Relaxed crystal structures

Ca3CdF8 (Pm-3m), relaxed in r2SCAN:
{"group": "Pm-3m", "cell": {"a": 5.425}, "sites": [["Cd", "1a", 0, 0, 0], ["Ca", "3c", 0, 0.5, 0.5], ["F", "8g", 0.2497, 0.2497, 0.2497]]}

CaCdZn2F8 (I-4), relaxed in r2SCAN:
{"group": "I-4", "cell": {"a": 5.241, "c": 10.929}, "sites": [["Ca", "2a", 0, 0, 0], ["Cd", "2c", 0, 0.5, 0.25], ["Zn", "2b", 0, 0, 0.5], ["Zn", "2d", 0, 0.5, 0.75], ["F", "8g", 0.1832, 0.258, 0.4094], ["F", "8g", 0.1843, 0.7584, 0.8402]]}

CaCdBe2F8 (I-4), relaxed in r2SCAN:
{"group": "I-4", "cell": {"a": 4.82, "c": 11.046}, "sites": [["Ca", "2a", 0, 0, 0], ["Cd", "2c", 0, 0.5, 0.25], ["Be", "2b", 0, 0, 0.5], ["Be", "2d", 0, 0.5, 0.75], ["F", "8g", 0.1284, 0.2449, 0.4255], ["F", "8g", 0.1302, 0.745, 0.8242]]}

CaCdBe2F8 (I-4m2), relaxed in r2SCAN:
{"group": "I-4m2", "cell": {"a": 6.881, "c": 6.022}, "sites": [["Ca", "2a", 0, 0, 0], ["Cd", "2c", 0, 0.5, 0.25], ["Be", "2b", 0, 0, 0.5], ["Be", "2d", 0, 0.5, 0.75], ["F", "8i", 0.1767, 0, 0.6618], ["F", "8i", 0.3237, 0, 0.0881]]}

LiCaCd(BF4)F4 (I-4m2), relaxed in r2SCAN:
{"group": "I-4m2", "cell": {"a": 7.143, "c": 6.136}, "sites": [["Ca", "2a", 0, 0, 0], ["Cd", "2c", 0, 0.5, 0.25], ["B", "2b", 0, 0, 0.5], ["Li", "2d", 0, 0.5, 0.75], ["F", "8i", 0.1566, 0, 0.6367], ["F", "8i", 0.312, 0, 0.0362]]}

CaCdBe(SO4)F4 (I-4m2), relaxed in r2SCAN:
{"group": "I-4m2", "cell": {"a": 6.947, "c": 5.999}, "sites": [["Ca", "2a", 0, 0, 0], ["Cd", "2c", 0, 0.5, 0.25], ["Be", "2b", 0, 0, 0.5], ["S", "2d", 0, 0.5, 0.75], ["F", "8i", 0.1754, 0, 0.6628], ["O", "8i", 0.3304, 0, 0.1011]]}

CaCdBe(SO4)F4 (I-4m2), relaxed in HSEsol:
{"group": "I-4m2", "cell": {"a": 6.918, "c": 5.947}, "sites": [["Ca", "2a", 0, 0, 0], ["Cd", "2c", 0, 0.5, 0.25], ["Be", "2b", 0, 0, 0.5], ["S", "2d", 0, 0.5, 0.75], ["F", "8i", 0.1751, 0, 0.6629], ["O", "8i", 0.3309, 0, 0.1003]]}

CaCdBe(SeO4)F4 (I-4m2), relaxed in r2SCAN:
{"group": "I-4m2", "cell": {"a": 7.106, "c": 6.104}, "sites": [["Ca", "2a", 0, 0, 0], ["Cd", "2c", 0, 0.5, 0.25], ["Be", "2b", 0, 0, 0.5], ["Se", "2d", 0, 0.5, 0.75], ["F", "8i", 0.1722, 0, 0.6603], ["O", "8i", 0.3207, 0, 0.08]]}

CaCd(SO4)2 (I-4m2), relaxed in r2SCAN:
{"group": "I-4m2", "cell": {"a": 6.978, "c": 6.004}, "sites": [["Ca", "2a", 0, 0, 0], ["Cd", "2c", 0, 0.5, 0.25], ["S", "2b", 0, 0, 0.5], ["S", "2d", 0, 0.5, 0.75], ["O", "8i", 0.1688, 0, 0.649], ["O", "8i", 0.3312, 0, 0.1008]]}

CaCdBe(SO4)F4 (Amm2), relaxed in r2SCAN:
{"group": "Amm2", "cell": {"a": 6.94, "b": 6.832, "c": 6.112}, "sites": [["Cd", "2a", 0, 0, 0.654], ["S", "2a", 0, 0, 0.1564], ["Ca", "2b", 0.5, 0, 0.3709], ["Be", "2b", 0.5, 0, 0.8677], ["O", "4d", 0, 0.174, 0.0116], ["O", "4c", 0.1707, 0, 0.2996], ["F", "4e", 0.5, 0.1807, 0.0182], ["F", "4c", 0.3228, 0, 0.7105]]}

CaCdBe(SO4)F4 (Pmma), relaxed in r2SCAN:
{"group": "Pmma", "cell": {"a": 7.336, "b": 5.325, "c": 8.052}, "sites": [["Cd", "2a", 0, 0, 0], ["Ca", "2d", 0, 0.5, 0.5], ["Be", "2e", 0.25, 0, 0.3639], ["S", "2f", 0.25, 0.5, 0.8752], ["F", "4i", 0.0705, 0, 0.2682], ["F", "4k", 0.25, 0.2435, 0.4752], ["O", "4j", 0.0831, 0.5, 0.7767], ["O", "4k", 0.25, 0.2708, 0.9836]]}
